Relaxed point defects in InAsZnTe (Pmn21)

Each is one defect in a periodic cell, named by the atoms that it adds and removes. Nearby atoms may have rearranged, and its site needn't be the most stable one. Unless it was free, the lattice is the bulk crystal's, which may come from another functional.

One interstitial As atom (As13In12Te12Zn12, charge +3), loosely relaxed in r2SCAN+rVV10:
49
Lattice="0 8.6027 -6.0856 0 8.6027 6.0856 12.8941 0 0" pbc="T T T"
As 6.414 9.648 -4.679
As 2.132 9.723 -4.651
As 10.722 9.656 -4.681
Zn 2.116 11.656 -3.262
Zn 6.484 11.653 -3.342
Zn 10.642 11.662 -3.343
In 6.413 7.591 -3.074
In 10.674 7.615 -3.059
In 2.101 7.688 -3.044
Te 4.323 11.839 -1.78
Te 12.792 11.868 -1.75
Te 4.242 3.239 -1.735
Te 8.551 3.184 -1.72
Te 12.881 3.232 -1.726
Te 8.569 11.764 -1.723
As 4.248 7.363 -1.614
As 8.542 7.407 -1.586
As 12.847 7.374 -1.613
As 2.012 14.23 -1.649
Zn 8.549 5.39 -0.292
Zn 8.547 13.964 -0.285
Zn 4.292 5.402 -0.207
Zn 12.817 5.407 -0.209
In 8.564 0.876 -0.068
In 4.344 9.494 -0.119
In 12.77 9.488 -0.094
Zn 4.44 13.96 -0.147
Zn 12.634 14.014 -0.094
In 0.002 0.934 -0.02
In 4.254 0.924 -0.044
In 8.55 9.474 -0.001
As 2.113 9.981 1.188
Te 6.435 5.231 1.278
Te 10.671 5.228 1.27
Te 2.105 13.962 1.302
Te 2.1 5.367 1.366
Te 6.487 13.864 1.372
Te 10.589 13.877 1.4
As 6.386 9.677 1.477
As 10.712 9.7 1.479
In 2.143 7.977 2.728
Zn 2.112 11.726 2.842
Zn 6.411 11.659 2.844
In 6.433 7.502 2.924
In 10.638 7.503 2.903
Zn 10.705 11.669 2.869
As 0.034 7.412 4.413
As 4.17 7.378 4.445
As 8.545 7.365 4.484

One interstitial As atom (As13In12Te12Zn12, charge -1), loosely relaxed in r2SCAN+rVV10:
49
Lattice="0 8.6027 -6.0856 0 8.6027 6.0856 12.8941 0 0" pbc="T T T"
As 2.115 9.854 -4.671
As 6.335 9.865 -4.599
As 10.68 9.882 -4.618
Zn 10.551 11.887 -3.254
In 2.14 7.72 -3.189
Zn 2.053 11.796 -3.223
Zn 6.345 11.811 -3.163
In 6.427 7.701 -3.147
In 10.701 7.712 -3.146
Te 4.282 3.247 -1.807
Te 12.892 3.167 -1.826
Te 8.575 3.276 -1.736
As 0.004 7.504 -1.732
As 4.279 7.483 -1.688
As 8.562 7.462 -1.658
Te 8.452 11.801 -1.56
Te 12.792 11.787 -1.644
Te 4.193 11.87 -1.64
Zn 0.333 5.428 -0.614
Zn 4.426 5.468 -0.402
Zn 8.605 5.493 -0.289
Zn 12.822 14.045 -0.248
Zn 4.215 14.067 -0.166
Zn 8.5 14.06 -0.173
In 4.247 0.988 -0.067
In 12.832 0.949 0
In 4.274 9.503 -0.038
In 8.52 9.468 0.014
In 12.845 9.467 0.004
In 8.495 1.052 0.057
Te 2.443 5.309 1.255
Te 6.364 5.337 1.32
Te 2.059 13.926 1.338
Te 10.681 13.943 1.334
As 2.126 9.647 1.434
Te 6.362 13.93 1.364
As 6.387 9.666 1.492
As 10.678 9.676 1.466
Te 12.17 5.393 1.647
As 9.582 5.384 1.869
Zn 2.128 11.666 2.735
Zn 6.454 11.698 2.787
Zn 10.699 11.711 2.773
In 2.024 7.558 3.01
In 6.34 7.589 3.082
In 10.49 7.609 3.057
As 4.173 7.439 4.539
As 12.746 7.471 4.519
As 8.427 7.53 4.676

One interstitial As atom (As13In12Te12Zn12, charge -3), loosely relaxed in r2SCAN+rVV10:
49
Lattice="0 8.6027 -6.0856 0 8.6027 6.0856 12.8941 0 0" pbc="T T T"
As 6.341 9.921 -4.793
As 2.076 9.851 -4.677
As 10.654 9.379 -4.352
In 6.185 7.71 -3.453
Zn 2.104 11.801 -3.273
Zn 6.473 11.736 -3.192
In 1.923 7.765 -3.086
Zn 10.721 11.435 -3.035
In 10.384 7.366 -2.809
Te 0.414 3.44 -2.016
Te 4.369 3.375 -1.852
As 4.186 7.456 -1.756
Te 8.674 3.344 -1.684
As 8.036 7.401 -1.743
Te 4.27 11.88 -1.726
Te 8.569 11.751 -1.619
Te 0.025 11.931 -1.622
As 12.726 7.499 -1.531
Zn 0.167 5.483 -0.262
Zn 4.3 5.534 -0.268
Zn 4.3 14.139 -0.345
Zn 8.586 14.056 -0.33
Zn 12.868 14.264 -0.283
Zn 8.392 5.543 -0.172
In 4.176 1.11 -0.134
In 4.422 9.487 -0.134
In 8.653 0.985 0.065
In 12.679 1.413 0.088
In 12.812 9.61 0.08
In 8.821 9.083 0.187
As 10.244 6.808 0.651
Te 11.328 3.934 0.829
Te 6.414 13.888 1.189
Te 2.181 14.119 1.19
As 2.257 9.726 1.305
Te 10.722 14.011 1.256
Te 6.336 5.345 1.421
Te 2.208 5.455 1.384
As 6.536 9.757 1.391
As 10.799 10.086 1.655
Zn 2.379 11.82 2.452
Zn 6.606 11.735 2.802
Zn 10.957 12.041 2.949
In 6.46 7.729 3.014
In 10.728 7.761 2.974
In 2.076 7.795 3.062
As 8.587 7.53 4.522
As 4.285 7.569 4.459
As 12.829 7.738 4.569

One interstitial As atom (As13In12Te12Zn12, charge +2, atomic moments summing to 0.6 μB), loosely relaxed in r2SCAN+rVV10:
49
Lattice="0 8.6027 -6.0856 0 8.6027 6.0856 12.8941 0 0" pbc="T T T"
As 6.423 9.663 -4.675
As 10.698 9.683 -4.669
As 2.117 9.766 -4.582
Zn 6.445 11.65 -3.306
Zn 10.67 11.673 -3.303
Zn 2.109 11.785 -3.229
In 6.425 7.602 -3.086
In 10.676 7.623 -3.078
In 2.106 7.654 -3.054
Te 4.307 11.858 -1.752
Te 4.289 3.182 -1.745
Te 8.56 3.191 -1.721
Te 12.833 3.181 -1.743
Te 8.56 11.783 -1.734
Te 12.803 11.877 -1.739
As 4.27 7.386 -1.63
As 8.55 7.397 -1.596
As 12.836 7.394 -1.627
As 2.068 14.616 -1.454
Zn 4.311 5.385 -0.297
Zn 8.556 5.4 -0.266
Zn 12.807 5.388 -0.301
Zn 8.551 13.97 -0.277
In 8.562 0.88 -0.078
In 4.326 9.514 -0.135
In 12.779 9.519 -0.13
Zn 4.406 13.952 -0.093
Zn 12.669 13.981 -0.082
In 0.002 0.95 0.02
In 4.227 0.942 0.01
In 8.545 9.479 -0.039
Te 2.111 5.244 1.156
As 2.106 9.92 1.231
Te 6.416 5.218 1.274
Te 10.7 5.228 1.268
As 6.391 9.67 1.444
As 10.703 9.684 1.434
Te 2.1 13.873 1.441
Te 6.493 13.858 1.381
Te 10.595 13.87 1.399
In 2.112 7.74 2.519
Zn 6.439 11.633 2.826
Zn 10.683 11.639 2.826
In 6.43 7.504 2.904
In 10.646 7.516 2.891
Zn 2.114 11.648 2.917
As 4.203 7.421 4.495
As 8.546 7.364 4.472
As 12.873 7.444 4.484

One interstitial In atom (As12In13Te12Zn12, charge +3), relaxed in r2SCAN+rVV10:
49
Lattice="0 8.6027 -6.0856 0 8.6027 6.0856 12.8941 0 0" pbc="T T T"
As 10.732 9.78 -4.733
As 2.149 9.787 -4.637
As 6.417 9.788 -4.631
In 10.731 7.621 -3.306
Zn 2.183 11.762 -3.268
Zn 6.4 11.768 -3.269
In 2.282 7.648 -3.183
In 6.26 7.649 -3.182
Zn 10.741 11.479 -3.065
Te 0.012 3.246 -1.75
Te 8.552 3.243 -1.739
Te 4.286 3.27 -1.714
As 8.56 7.481 -1.655
Te 0.029 11.928 -1.741
Te 4.291 11.914 -1.713
Te 8.552 11.932 -1.745
As 12.89 7.478 -1.643
As 4.272 7.437 -1.524
Zn 8.48 5.402 -0.261
Zn 0.054 5.392 -0.247
Zn 4.269 5.41 -0.212
Zn 0 14.087 -0.207
Zn 4.278 14.081 -0.209
Zn 8.559 14.094 -0.21
In 4.285 0.958 -0.066
In 10.716 7.541 -0.092
In 4.28 9.61 -0.077
In 0.158 9.702 -0.054
In 8.402 9.708 -0.058
In 0.038 0.957 -0.05
In 8.529 0.954 -0.042
Te 2.136 5.336 1.324
Te 6.409 5.34 1.32
Te 2.131 13.927 1.327
Te 6.43 13.931 1.326
Te 10.725 13.853 1.274
Te 10.713 5.199 1.411
As 10.729 9.751 1.415
As 2.204 9.761 1.493
As 6.358 9.763 1.489
Zn 2.174 11.764 2.826
Zn 6.404 11.765 2.825
Zn 10.723 11.807 2.921
In 2.17 7.627 2.991
In 6.393 7.63 2.988
In 10.729 7.673 3.193
As 4.283 7.446 4.502
As 0.046 7.455 4.504
As 8.517 7.46 4.501

Te in place of one In atom (As12In11Te13Zn12, charge +1), relaxed in r2SCAN+rVV10:
48
Lattice="0 8.6027 -6.0856 0 8.6027 6.0856 12.8941 0 0" pbc="T T T"
As 6.448 9.745 -4.644
As 10.681 9.663 -4.563
As 2.228 9.651 -4.547
Zn 2.128 11.746 -3.283
Zn 6.454 11.733 -3.269
Zn 10.768 11.75 -3.286
In 6.443 7.614 -3.122
In 2.157 7.507 -3.023
In 10.745 7.518 -3.035
Te 12.879 3.605 -2.015
Te 4.287 11.85 -1.764
Te 8.613 11.84 -1.756
Te 4.288 3.285 -1.716
Te 8.599 3.285 -1.719
Te 0.001 11.894 -1.74
As 4.327 7.425 -1.587
As 8.572 7.429 -1.603
As 0.001 7.499 -1.57
Zn 4.333 14.056 -0.283
Zn 8.551 14.06 -0.296
Zn 4.309 5.458 -0.189
Zn 8.591 5.466 -0.201
Zn 12.889 5.508 -0.22
Zn 12.891 14.014 -0.15
In 4.332 0.943 -0.098
In 8.564 0.94 -0.101
In 8.594 9.539 -0.064
In 4.292 9.55 -0.066
Te 0.015 1.037 -0.041
In -0.001 9.603 -0.041
Te 2.126 5.334 1.328
Te 6.453 5.322 1.334
Te 10.763 5.341 1.331
Te 2.207 13.928 1.26
Te 6.447 13.907 1.292
Te 10.675 13.938 1.252
As 2.151 9.755 1.429
As 6.442 9.786 1.403
As 10.737 9.757 1.423
Zn 6.444 11.738 2.827
Zn 2.197 11.752 2.77
Zn 10.679 11.761 2.754
In 6.435 7.676 2.927
In 2.166 7.667 2.993
In 10.713 7.677 2.992
As 4.318 7.445 4.45
As 8.56 7.449 4.44
As 12.885 7.39 4.515

Te in place of one In atom (As12In11Te13Zn12, charge +2, atomic moments summing to 0.6 μB), relaxed in r2SCAN+rVV10:
48
Lattice="0 8.6027 -6.0856 0 8.6027 6.0856 12.8941 0 0" pbc="T T T"
As 2.202 9.7 -4.589
As 6.448 9.745 -4.639
As 10.695 9.701 -4.591
Zn 6.449 11.74 -3.278
Zn 2.112 11.79 -3.285
Zn 10.78 11.787 -3.28
In 10.74 7.534 -3.051
In 6.444 7.602 -3.137
In 2.152 7.532 -3.049
Te 0 3.547 -1.917
Te 4.28 11.831 -1.777
Te 8.614 11.832 -1.772
Te 4.303 3.29 -1.717
Te 8.596 3.29 -1.714
Te 0.001 11.893 -1.731
As 4.319 7.447 -1.615
As 8.573 7.445 -1.618
As -0.001 7.494 -1.599
Zn 4.319 14.02 -0.279
Zn 8.56 14.023 -0.277
Zn 4.308 5.477 -0.218
Zn 8.591 5.478 -0.215
Zn 12.892 5.551 -0.173
In 4.353 0.946 -0.124
In 8.545 0.943 -0.125
In 4.31 9.548 -0.062
In 8.58 9.545 -0.064
Zn 12.885 14.011 -0.139
Te 0.003 1.001 -0.047
In -0.001 9.585 -0.034
Te 6.449 5.322 1.315
Te 2.143 5.362 1.325
Te 10.752 5.362 1.331
Te 2.183 13.917 1.285
Te 6.44 13.896 1.286
Te 10.696 13.917 1.288
As 2.155 9.756 1.421
As 6.445 9.77 1.425
As 10.734 9.756 1.418
Zn 2.221 11.732 2.782
Zn 6.452 11.738 2.819
Zn 10.676 11.731 2.782
In 6.438 7.648 2.94
In 2.194 7.683 2.992
In 10.685 7.686 2.991
As 4.317 7.422 4.468
As 8.563 7.422 4.464
As 12.886 7.391 4.509

As in place of one Zn atom (As13In12Te12Zn11, charge +3), relaxed in r2SCAN+rVV10:
48
Lattice="0 8.6027 -6.0856 0 8.6027 6.0856 12.8941 0 0" pbc="T T T"
As 6.456 9.808 -4.674
As 2.18 9.794 -4.641
As 10.731 9.787 -4.638
Zn 2.245 11.811 -3.305
Zn 6.449 11.759 -3.267
Zn 10.66 11.802 -3.301
In 6.444 7.686 -3.156
In 2.164 7.745 -3.046
In 10.725 7.736 -3.048
Te 4.289 3.303 -1.79
Te 8.608 3.303 -1.783
Te 0.007 11.854 -1.755
Te 0 3.251 -1.727
Te 4.31 11.849 -1.717
Te 8.591 11.845 -1.719
As 4.329 7.42 -1.638
As 8.564 7.421 -1.638
As 12.893 7.442 -1.636
Zn 8.509 14.049 -0.326
Zn 4.383 14.051 -0.322
Zn 4.33 5.448 -0.248
Zn 8.56 5.453 -0.246
Zn 12.886 5.461 -0.24
As 12.89 14.069 -0.24
In 4.324 1.014 -0.078
In 8.592 1.011 -0.075
In 4.317 9.509 -0.066
In 8.573 9.51 -0.068
In 0.001 9.445 0.038
In 0.009 1.007 0.05
Te 2.154 5.339 1.267
Te 6.445 5.327 1.318
Te 10.733 5.335 1.272
Te 2.168 13.942 1.308
Te 6.449 13.928 1.332
Te 10.712 13.932 1.314
As 2.163 9.706 1.442
As 6.446 9.74 1.421
As 10.728 9.705 1.436
Zn 2.118 11.655 2.833
Zn 6.455 11.719 2.788
Zn 10.777 11.651 2.831
In 2.267 7.578 2.963
In 6.449 7.643 2.961
In 10.633 7.58 2.963
As 0.004 7.49 4.457
As 4.334 7.479 4.505
As 8.565 7.479 4.505

As in place of one In atom (As13In11Te12Zn12, charge +1, atomic moments summing to 0.6 μB), relaxed in r2SCAN+rVV10:
48
Lattice="0 8.6027 -6.0856 0 8.6027 6.0856 12.8941 0 0" pbc="T T T"
As 2.073 9.7 -4.691
As 6.447 9.744 -4.66
As 10.823 9.701 -4.693
Zn 2.098 11.737 -3.324
Zn 6.45 11.735 -3.288
Zn 10.797 11.734 -3.322
In 2.13 7.592 -3.094
In 6.443 7.619 -3.128
In 10.762 7.591 -3.096
Te -0.001 3.344 -1.776
Te 4.269 11.841 -1.787
Te 8.626 11.839 -1.783
Te 4.302 3.284 -1.718
Te 8.597 3.284 -1.712
Te 0.001 11.903 -1.734
As 8.595 7.45 -1.634
As 4.296 7.451 -1.63
As 12.893 7.465 -1.599
Zn 4.288 14.027 -0.263
Zn 8.582 14.026 -0.266
Zn 4.283 5.481 -0.221
Zn 8.614 5.484 -0.219
Zn 12.893 5.495 -0.2
Zn 12.884 14.065 -0.17
In 4.301 0.947 -0.09
In 8.595 0.941 -0.091
As 0.002 1.018 -0.069
In 8.591 9.547 -0.067
In 4.304 9.552 -0.068
In 0 9.576 -0.047
Te 6.448 5.333 1.301
Te 2.131 5.366 1.341
Te 10.764 5.365 1.346
Te 2.158 13.912 1.312
Te 6.437 13.904 1.285
Te 10.717 13.911 1.309
As 2.153 9.756 1.426
As 6.447 9.76 1.424
As 10.74 9.757 1.426
Zn 2.184 11.725 2.814
Zn 6.453 11.738 2.815
Zn 10.711 11.728 2.813
In 6.439 7.644 2.962
In 2.151 7.692 3.025
In 10.733 7.693 3.026
As 4.304 7.432 4.476
As 8.578 7.429 4.471
As 12.889 7.519 4.589

Zn in place of one Te atom (As12In12Te11Zn13, charge +2), relaxed in r2SCAN+rVV10:
48
Lattice="0 8.6027 -6.0856 0 8.6027 6.0856 12.8941 0 0" pbc="T T T"
As 2.113 9.69 -4.642
As 10.795 9.683 -4.631
As 6.454 9.772 -4.603
Zn 2.455 11.737 -3.459
Zn 10.44 11.74 -3.466
Zn 6.436 11.769 -3.254
In 6.438 7.628 -3.104
In 2.165 7.58 -3.049
In 10.705 7.577 -3.039
Zn 0.01 10.664 -2.634
Te 0.005 3.292 -1.762
Te 4.297 3.298 -1.711
Te 8.604 3.292 -1.713
Te 4.304 11.89 -1.68
Te 8.583 11.892 -1.692
As 4.312 7.444 -1.589
As 8.559 7.439 -1.58
As 12.885 7.399 -1.594
Zn 4.318 14.127 -0.256
Zn 0.008 5.413 -0.206
Zn 4.309 5.473 -0.201
Zn 8.574 5.462 -0.198
Zn 8.57 14.119 -0.247
In 0.004 1.001 -0.131
In 0.005 9.547 -0.087
In 4.345 0.986 -0.048
In 8.57 0.986 -0.044
In 4.327 9.542 -0.045
In 8.581 9.548 -0.049
Zn 12.891 14.48 0.06
Te 2.13 5.357 1.348
Te 10.77 5.356 1.339
Te 2.184 13.912 1.303
Te 6.442 13.939 1.308
Te 10.706 13.912 1.307
Te 6.44 5.348 1.352
As 2.147 9.8 1.38
As 6.454 9.778 1.444
As 10.758 9.799 1.38
Zn 2.168 11.731 2.826
Zn 10.736 11.73 2.828
Zn 6.449 11.754 2.826
In 2.171 7.711 2.97
In 6.452 7.678 2.994
In 10.72 7.707 2.969
As 0 7.492 4.412
As 4.295 7.502 4.469
As 8.605 7.496 4.479

Zn in place of one Te atom (As12In12Te11Zn13, charge +4), loosely relaxed in r2SCAN+rVV10:
48
Lattice="0 8.6027 -6.0856 0 8.6027 6.0856 12.8941 0 0" pbc="T T T"
As 2.087 9.722 -4.646
As 10.804 9.724 -4.641
As 6.449 9.848 -4.543
Zn 2.576 11.803 -3.575
Zn 10.336 11.817 -3.573
Zn 12.885 9.375 -3.322
Zn 6.466 11.846 -3.187
In 2.343 7.526 -3.06
In 6.439 7.651 -3.144
In 10.538 7.529 -3.048
Te 0.004 3.407 -1.78
Te 4.285 3.322 -1.693
Te 8.613 3.322 -1.689
As 12.889 7.542 -1.666
Te 4.299 11.924 -1.683
Te 8.623 11.927 -1.675
As 4.393 7.459 -1.534
As 8.484 7.465 -1.532
In 12.89 1.059 -0.272
Zn 0.007 5.454 -0.169
Zn 4.332 5.47 -0.179
Zn 8.555 5.473 -0.183
Zn 4.337 14.117 -0.214
Zn 8.549 14.125 -0.213
In 4.427 1.007 -0.085
In 8.467 1.007 -0.086
In 4.353 9.59 -0.055
In 8.551 9.594 -0.051
Zn 12.886 14.562 0.094
In 0.001 9.297 0.291
Te 2.144 5.447 1.326
Te 10.749 5.452 1.313
Te 2.179 13.915 1.294
Te 6.443 13.936 1.34
Te 10.705 13.925 1.301
Te 6.448 5.377 1.377
As 2.222 9.809 1.453
As 6.449 9.841 1.466
As 10.678 9.821 1.457
Zn 2.174 11.769 2.847
Zn 6.45 11.786 2.881
Zn 10.725 11.782 2.853
In 2.238 7.723 3.049
In 6.447 7.72 2.966
In 10.661 7.726 3.042
As 0 7.495 4.387
As 4.347 7.489 4.522
As 8.552 7.492 4.518

Zn in place of one Te atom (As12In12Te11Zn13, charge -2), relaxed in r2SCAN+rVV10:
48
Lattice="0 8.6027 -6.0856 0 8.6027 6.0856 12.8941 0 0" pbc="T T T"
As 6.457 9.707 -4.701
As 2.17 9.824 -4.548
As 10.771 9.861 -4.501
Zn 6.478 11.714 -3.374
In 2.111 7.565 -3.17
In 10.791 7.578 -3.163
In 6.458 7.651 -3.049
Zn 2.17 11.698 -2.892
Zn 10.822 11.721 -2.757
Te 8.632 3.243 -1.764
Te 0.001 3.271 -1.759
Te 4.26 3.251 -1.771
Zn 0.106 12.008 -1.786
Te 4.466 11.852 -1.698
Te 8.473 11.865 -1.67
As 0.005 7.28 -1.63
As 4.267 7.442 -1.632
As 8.645 7.445 -1.616
In 12.841 9.714 -0.639
Zn 12.807 14.076 -0.631
Zn 8.683 5.447 -0.242
Zn 4.251 5.458 -0.247
Zn 4.262 14.064 -0.245
Zn 8.571 14.08 -0.223
In 4.245 0.924 -0.051
Zn 12.891 5.381 -0.142
In 0.007 1.047 0.036
In 8.687 0.95 -0.008
In 4.25 9.535 -0.027
In 8.616 9.533 -0.005
Te 2.042 13.895 1.172
Te 10.778 13.898 1.209
Te 6.465 5.332 1.264
As 1.99 9.74 1.257
As 10.867 9.72 1.294
Te 6.42 13.957 1.334
Te 2.169 5.242 1.385
Te 10.75 5.219 1.427
As 6.427 9.696 1.447
Zn 2.121 11.685 2.693
Zn 10.77 11.678 2.711
Zn 6.442 11.71 2.799
In 2.091 7.685 2.881
In 10.761 7.673 2.909
In 6.441 7.617 3.037
As 4.234 7.443 4.436
As 8.634 7.465 4.473
As 12.88 7.63 4.458

Zn in place of one Te atom (As12In12Te11Zn13, charge -4), loosely relaxed in r2SCAN+rVV10:
48
Lattice="0 8.6027 -6.0856 0 8.6027 6.0856 12.8941 0 0" pbc="T T T"
As 2.071 9.73 -4.69
As 6.451 9.748 -4.671
As 10.817 9.751 -4.7
Zn 6.453 11.709 -3.211
In 6.451 7.686 -3.058
In 10.854 7.697 -3.055
Zn 1.888 11.57 -3.063
Zn 11.028 11.574 -3.051
In 2.061 7.676 -3.05
Zn 0.022 12.841 -2.266
Te 4.31 3.217 -1.703
Te 8.589 3.233 -1.708
Te 0.004 3.36 -1.707
Te 4.279 11.816 -1.723
Te 8.624 11.837 -1.721
As 4.289 7.518 -1.604
As 8.622 7.532 -1.613
As 0.012 7.768 -1.439
In 12.861 10.641 -0.814
In 12.891 0.78 -0.307
Zn 4.275 5.497 -0.285
Zn 8.622 5.516 -0.287
Zn 0 5.625 -0.279
Zn 4.268 14.025 -0.24
Zn 8.619 14.039 -0.246
In 4.251 0.885 -0.004
In 8.643 0.892 -0.019
Zn 0.002 13.441 0.046
In 4.19 9.556 0.083
In 8.705 9.57 0.078
Te 2.191 5.246 1.264
Te 6.45 5.302 1.293
Te 10.703 5.259 1.266
As 1.9 9.687 1.342
Te 6.446 13.93 1.345
As 6.45 9.705 1.449
As 10.99 9.717 1.351
Te 2.215 13.906 1.446
Te 10.676 13.936 1.433
Zn 2.148 11.581 2.815
Zn 10.752 11.625 2.813
Zn 6.449 11.683 2.832
In 2.036 7.58 2.943
In 10.842 7.596 2.938
In 6.433 7.6 3.019
As 8.626 7.423 4.444
As 12.879 6.95 4.539
As 4.247 7.415 4.458

Zn in place of one Te atom (As12In12Te11Zn13, charge +3, atomic moments summing to 0.5 μB), loosely relaxed in r2SCAN+rVV10:
48
Lattice="0 8.6027 -6.0856 0 8.6027 6.0856 12.8941 0 0" pbc="T T T"
As 2.069 9.711 -4.607
As 10.835 9.707 -4.596
As 6.451 9.816 -4.57
Zn 2.525 11.786 -3.508
Zn 10.373 11.792 -3.512
Zn 6.442 11.816 -3.221
In 2.245 7.534 -3.063
In 10.627 7.53 -3.061
In 6.437 7.646 -3.119
Zn 0.005 9.867 -2.878
Te 0.007 3.341 -1.77
Te 4.287 3.309 -1.702
Te 8.618 3.308 -1.697
As 12.882 7.421 -1.657
Te 4.305 11.912 -1.672
Te 8.589 11.914 -1.681
As 4.345 7.457 -1.566
As 8.528 7.456 -1.564
In 0 1.026 -0.183
Zn 0.008 5.427 -0.185
Zn 4.325 5.477 -0.194
Zn 8.564 5.477 -0.192
Zn 4.332 14.136 -0.238
Zn 8.559 14.133 -0.236
In 4.369 1.005 -0.046
In 8.535 1.005 -0.045
In 0.003 9.506 -0.011
In 4.341 9.566 -0.042
In 8.563 9.57 -0.048
Zn 12.891 14.516 0.076
Te 2.14 5.405 1.332
Te 10.758 5.405 1.323
Te 2.185 13.902 1.29
Te 10.706 13.898 1.293
Te 6.446 13.95 1.323
Te 6.445 5.376 1.371
As 2.165 9.805 1.388
As 10.734 9.806 1.387
As 6.452 9.816 1.462
Zn 2.172 11.737 2.828
Zn 10.735 11.734 2.832
Zn 6.452 11.781 2.86
In 2.189 7.728 2.993
In 6.449 7.712 2.997
In 10.705 7.725 2.987
As 12.893 7.497 4.404
As 4.303 7.512 4.497
As 8.596 7.511 4.5

Zn in place of one Te atom (As12In12Te11Zn13, charge -1, atomic moments summing to 0.5 μB), relaxed in r2SCAN+rVV10:
48
Lattice="0 8.6027 -6.0856 0 8.6027 6.0856 12.8941 0 0" pbc="T T T"
As 6.454 9.724 -4.654
As 2.151 9.749 -4.584
As 10.786 9.824 -4.525
Zn 6.456 11.723 -3.307
In 2.104 7.525 -3.159
In 10.792 7.582 -3.118
Zn 2.172 11.664 -3.078
Zn 10.723 11.812 -3.058
In 6.443 7.635 -3.05
Te 8.632 3.247 -1.755
Te 0.005 3.264 -1.77
Te 4.268 3.255 -1.762
Zn 0.027 11.971 -1.771
Te 4.375 11.847 -1.687
Te 8.523 11.881 -1.671
As 0.012 7.288 -1.608
As 4.258 7.42 -1.621
As 8.627 7.446 -1.613
Zn 12.767 14.066 -0.585
In 0.072 9.681 -0.532
Zn 0.011 5.364 -0.173
Zn 4.266 5.439 -0.227
Zn 8.623 5.447 -0.249
Zn 4.262 14.066 -0.231
Zn 8.578 14.094 -0.213
In 4.279 0.944 -0.044
In 0.001 1.037 -0.007
In 8.655 0.968 0.001
In 4.28 9.514 -0.021
In 8.64 9.535 -0.011
Te 2.031 13.871 1.161
Te 10.772 13.911 1.235
Te 6.455 5.332 1.307
As 2.06 9.717 1.321
As 10.891 9.746 1.28
Te 6.421 13.947 1.329
Te 2.148 5.253 1.39
Te 10.745 5.309 1.364
As 6.455 9.716 1.439
Zn 2.137 11.693 2.71
Zn 10.764 11.682 2.72
Zn 6.449 11.719 2.803
In 2.115 7.669 2.937
In 10.766 7.721 2.921
In 6.456 7.643 3.036
As 4.263 7.449 4.464
As 8.644 7.481 4.485
As 12.878 7.6 4.461

Zn in place of one Te atom (As12In12Te11Zn13, charge -3, atomic moments summing to 0.5 μB), loosely relaxed in r2SCAN+rVV10:
48
Lattice="0 8.6027 -6.0856 0 8.6027 6.0856 12.8941 0 0" pbc="T T T"
As 2.141 9.676 -4.722
As 6.447 9.765 -4.678
As 10.765 9.781 -4.671
Zn 11.021 11.826 -3.374
Zn 1.774 11.493 -3.167
Zn 6.454 11.71 -3.195
In 2.102 7.605 -3.105
In 6.427 7.672 -3.098
In 10.808 7.723 -3.019
Zn 12.797 12.106 -1.855
Te 4.209 11.814 -1.775
Te 8.692 11.883 -1.781
Te 0.004 3.32 -1.723
Te 4.32 3.274 -1.692
Te 8.603 3.256 -1.71
As 4.282 7.491 -1.603
As 8.578 7.54 -1.609
As 0.041 7.612 -1.501
Zn 8.566 5.52 -0.292
Zn 0.033 5.553 -0.262
In 0.192 10.092 -0.333
Zn 4.265 13.995 -0.26
In 12.882 0.892 -0.151
Zn 4.245 5.513 -0.215
Zn 12.776 13.756 -0.204
Zn 8.621 14.037 -0.239
In 4.296 0.889 -0.079
In 8.622 0.891 -0.049
In 4.283 9.578 0.011
In 8.693 9.628 0.001
Te 10.707 5.405 1.222
Te 2.138 5.236 1.339
Te 6.438 5.292 1.299
Te 2.133 13.889 1.33
Te 6.434 13.925 1.314
As 6.486 9.753 1.437
As 10.917 9.755 1.375
Te 10.687 13.999 1.425
As 2.13 9.681 1.488
Zn 2.177 11.681 2.827
Zn 6.454 11.728 2.833
Zn 10.747 11.703 2.783
In 2.072 7.556 3.004
In 6.451 7.614 2.966
In 10.804 7.68 2.968
As 4.295 7.389 4.442
As 8.609 7.415 4.436
As 12.859 7.282 4.541

Zn in place of one As atom (As11In12Te12Zn13, charge +3), relaxed in r2SCAN+rVV10:
48
Lattice="0 8.6027 -6.0856 0 8.6027 6.0856 12.8941 0 0" pbc="T T T"
As 6.441 9.751 -4.673
As 2.248 9.726 -4.645
As 10.634 9.724 -4.644
Zn 2.237 11.731 -3.277
Zn 6.435 11.718 -3.291
Zn 10.637 11.713 -3.254
In 2.155 7.635 -3.072
In 6.443 7.646 -3.128
In 10.727 7.635 -3.071
Te 0.002 3.298 -1.797
Te 4.318 3.295 -1.758
Te 12.888 11.84 -1.811
Te 8.598 3.298 -1.747
Te 4.318 11.863 -1.721
Te 8.55 11.859 -1.715
As 8.578 7.445 -1.62
As 4.31 7.453 -1.623
As 12.889 7.451 -1.638
Zn 0.012 5.477 -0.277
Zn 4.392 5.472 -0.273
Zn 8.543 5.472 -0.26
Zn 8.557 14.036 -0.252
Zn 4.344 14.027 -0.244
In 4.347 0.988 -0.126
In 8.535 0.988 -0.125
In 4.328 9.539 -0.069
In 8.559 9.533 -0.067
In 0.014 9.483 -0.031
Zn 0.001 13.732 -0.016
In 12.889 1.427 0.278
Te 2.169 5.3 1.263
Te 6.458 5.312 1.329
Te 10.758 5.284 1.289
Te 6.452 13.937 1.31
Te 2.189 13.96 1.292
Te 10.707 13.961 1.29
As 2.148 9.798 1.423
As 6.445 9.761 1.443
As 10.758 9.804 1.404
In 10.525 7.663 2.829
Zn 2.191 11.765 2.817
Zn 6.46 11.753 2.795
Zn 10.71 11.762 2.812
In 6.431 7.637 2.944
In 2.337 7.654 2.856
Zn 0.01 6.207 3.556
As 4.307 7.427 4.506
As 8.566 7.435 4.492
